Relaxed structures from a DFT study of these cases:
- Ge in place of one Al atom in the top plane of the Al-terminated Al3Ti(110) surface
- Ge in place of one Al atom 1.1 Å below the Al-terminated Al3Ti(110) surface
- Ge in place of one Al atom 4.0 Å below the Al-terminated Al3Ti(110) surface
- Ge in place of one Al atom 5.4 Å below the Al-terminated Al3Ti(110) surface

They can include metastable forms, forms that only their symmetry keeps from distorting, and reference structures, such as a clean host or a free molecule. Many lattices were held, and may come from another functional. Learned potentials proposed many of the starting structures, and made any amorphous part.

A slab (41 Al, 1 Ge and 12 Ti atoms), relaxed in rev-vdW-DF2 with the first 18 atoms held:
54
Lattice="9.1961 0 0 -4.0263 7.6053 0 0 0 24.3" pbc="T T F"
Al 4.598 0 5.5
Al 6.992 1.268 5.5
Al 0.191 2.535 5.5
Al 2.585 3.803 5.5
Al 4.979 5.07 5.5
Al -1.823 6.338 5.5
Ti 0 0 6.854
Al 2.394 1.268 6.854
Ti 4.789 2.535 6.854
Al -2.013 3.803 6.854
Ti 0.381 5.07 6.854
Al 2.776 6.338 6.854
Al 4.598 0 8.209
Al 6.992 1.268 8.209
Al 0.191 2.535 8.209
Al 2.585 3.803 8.209
Al 4.979 5.07 8.209
Al -1.823 6.338 8.209
Ti 2.395 1.268 9.63
Al 4.787 2.538 9.566
Ti -2.014 3.803 9.638
Al 0.382 5.07 9.568
Ti 2.777 6.338 9.638
Al -4.023 7.602 9.566
Al 4.598 0.002 10.932
Al 6.993 1.267 10.921
Al 0.192 2.534 10.932
Al 2.586 3.803 10.938
Al 4.98 5.07 10.939
Al -1.822 6.337 10.938
Ti 0 0.001 12.271
Al 2.395 1.267 12.322
Ti 4.79 2.534 12.271
Al -2.011 3.8 12.333
Ti 0.382 5.07 12.274
Al 2.775 6.34 12.334
Al 4.594 0.003 13.623
Al 6.994 1.268 13.614
Al 0.198 2.533 13.623
Al 2.582 3.807 13.645
Al 4.981 5.071 13.638
Al -1.818 6.334 13.644
Ti 2.395 1.268 15.052
Ti 7.179 3.767 15.064
Ti 2.781 6.373 15.064
Al 4.764 2.554 15.166
Al 0.382 5.07 15.199
Al -4.001 7.587 15.166
Ge 6.993 1.268 16.2
Al 4.572 0.029 16.264
Al 0.219 2.506 16.265
Al 2.596 3.818 16.302
Al 4.981 5.071 16.29
Al -1.832 6.323 16.3

A slab (41 Al, 1 Ge and 12 Ti atoms), relaxed in rev-vdW-DF2 with the first 18 atoms held:
54
Lattice="9.1961 0 0 -4.0263 7.6053 0 0 0 24.3" pbc="T T F"
Al 4.598 0 5.5
Al 6.992 1.268 5.5
Al 0.191 2.535 5.5
Al 2.585 3.803 5.5
Al 4.979 5.07 5.5
Al -1.823 6.338 5.5
Ti 0 0 6.854
Al 2.394 1.268 6.854
Ti 4.789 2.535 6.854
Al -2.013 3.803 6.854
Ti 0.381 5.07 6.854
Al 2.776 6.338 6.854
Al 4.598 0 8.209
Al 6.992 1.268 8.209
Al 0.191 2.535 8.209
Al 2.585 3.803 8.209
Al 4.979 5.07 8.209
Al -1.823 6.338 8.209
Ti 2.395 1.268 9.621
Al 4.79 2.535 9.559
Ti 7.182 3.802 9.636
Al 0.382 5.07 9.583
Ti 2.777 6.338 9.636
Al -4.026 7.604 9.559
Al 6.993 1.267 10.934
Al 0.192 2.538 10.931
Al 2.583 3.804 10.93
Al 4.98 5.07 10.934
Al -1.82 6.337 10.931
Al 0.571 7.603 10.931
Ti 4.793 2.538 12.25
Ti 5.166 7.603 12.25
Al 2.395 1.268 12.299
Al -2.005 3.806 12.332
Ti 0.382 5.071 12.331
Al 2.769 6.334 12.331
Al 4.586 0.037 13.622
Al 6.993 1.268 13.633
Al 0.204 2.499 13.622
Al 2.608 3.772 13.622
Al 4.98 5.071 13.633
Al -1.845 6.37 13.622
Ti 2.395 1.268 15.017
Al 4.823 2.553 15.127
Ti -1.945 3.839 15.051
Ti 2.709 6.302 15.051
Al 5.136 7.588 15.128
Ge 0.382 5.07 15.313
Al 4.56 0.06 16.287
Al 6.993 1.268 16.283
Al 0.229 2.475 16.288
Al 2.613 3.738 16.287
Al 4.98 5.07 16.283
Al -1.85 6.403 16.288

A slab (41 Al, 1 Ge and 12 Ti atoms), relaxed in rev-vdW-DF2 with the first 18 atoms held:
54
Lattice="9.1961 0 0 -4.0263 7.6053 0 0 0 24.3" pbc="T T F"
Al 4.598 0 5.5
Al 6.992 1.268 5.5
Al 0.191 2.535 5.5
Al 2.585 3.803 5.5
Al 4.979 5.07 5.5
Al -1.823 6.338 5.5
Ti 0 0 6.854
Al 2.394 1.268 6.854
Ti 4.789 2.535 6.854
Al -2.013 3.803 6.854
Ti 0.381 5.07 6.854
Al 2.776 6.338 6.854
Al 4.598 0 8.209
Al 6.992 1.268 8.209
Al 0.191 2.535 8.209
Al 2.585 3.803 8.209
Al 4.979 5.07 8.209
Al -1.823 6.338 8.209
Ti 2.388 1.264 9.626
Al 4.789 2.535 9.551
Ti -2.008 3.806 9.626
Al 0.386 5.072 9.564
Al 5.166 7.603 9.564
Ti 2.775 6.338 9.7
Al 4.572 0.032 10.923
Al 6.98 1.306 10.924
Al 0.19 2.535 10.933
Al 2.597 3.764 10.924
Al 5.004 5.038 10.924
Al -1.823 6.337 10.933
Al 2.365 1.252 12.321
Ti 4.788 2.535 12.256
Al -1.986 3.818 12.321
Ti 0.443 5.103 12.264
Ge 2.775 6.338 12.325
Ti 5.106 7.572 12.264
Al 4.571 0.04 13.63
Al 6.973 1.311 13.63
Al 0.189 2.534 13.637
Al 2.602 3.758 13.63
Al 5.004 5.03 13.63
Al -1.824 6.337 13.637
Ti 2.774 6.337 14.949
Ti 2.391 1.266 15.044
Ti -2.013 3.803 15.044
Al 9.195 0 15.172
Al 4.787 2.535 15.206
Al 0.379 5.069 15.173
Al 6.992 1.254 16.267
Al 0.189 2.534 16.282
Al 2.581 3.815 16.268
Al 4.967 5.078 16.267
Al -1.825 6.337 16.281
Al 0.58 7.596 16.268

A slab (41 Al, 1 Ge and 12 Ti atoms), relaxed in rev-vdW-DF2 with the first 18 atoms held:
54
Lattice="9.1961 0 0 -4.0263 7.6053 0 0 0 24.3" pbc="T T F"
Al 4.598 0 5.5
Al 6.992 1.268 5.5
Al 0.191 2.535 5.5
Al 2.585 3.803 5.5
Al 4.979 5.07 5.5
Al -1.823 6.338 5.5
Ti 0 0 6.854
Al 2.394 1.268 6.854
Ti 4.789 2.535 6.854
Al -2.013 3.803 6.854
Ti 0.381 5.07 6.854
Al 2.776 6.338 6.854
Al 4.598 0 8.209
Al 6.992 1.268 8.209
Al 0.191 2.535 8.209
Al 2.585 3.803 8.209
Al 4.979 5.07 8.209
Al -1.823 6.338 8.209
Al 0.375 5.127 9.546
Al 5.176 7.548 9.546
Al 4.789 2.535 9.563
Ti 2.775 6.338 9.642
Ti 2.37 1.277 9.652
Ti -1.989 3.793 9.652
Al 4.6 0.003 10.934
Al 6.99 1.265 10.934
Ge 0.19 2.535 10.929
Al 2.586 3.805 10.934
Al 4.977 5.067 10.935
Al -1.822 6.338 10.937
Ti 0.007 0.024 12.246
Ti 0.375 5.046 12.246
Al 2.438 1.234 12.345
Ti 4.789 2.535 12.256
Al 7.14 3.837 12.345
Al 2.776 6.338 12.326
Al 6.993 1.268 13.639
Al 0.19 2.535 13.638
Al 2.584 3.802 13.639
Al 4.972 5.077 13.64
Al 0.58 7.599 13.64
Al -1.822 6.338 13.65
Ti 2.39 1.268 15.041
Ti -2.009 3.801 15.041
Ti 2.775 6.338 15.043
Al 9.194 0.001 15.181
Al 4.789 2.535 15.184
Al 0.383 5.068 15.181
Al 6.992 1.27 16.288
Al 0.19 2.535 16.295
Al 2.585 3.8 16.288
Al 4.981 5.07 16.289
Al -1.823 6.338 16.296
Al 0.57 7.604 16.289
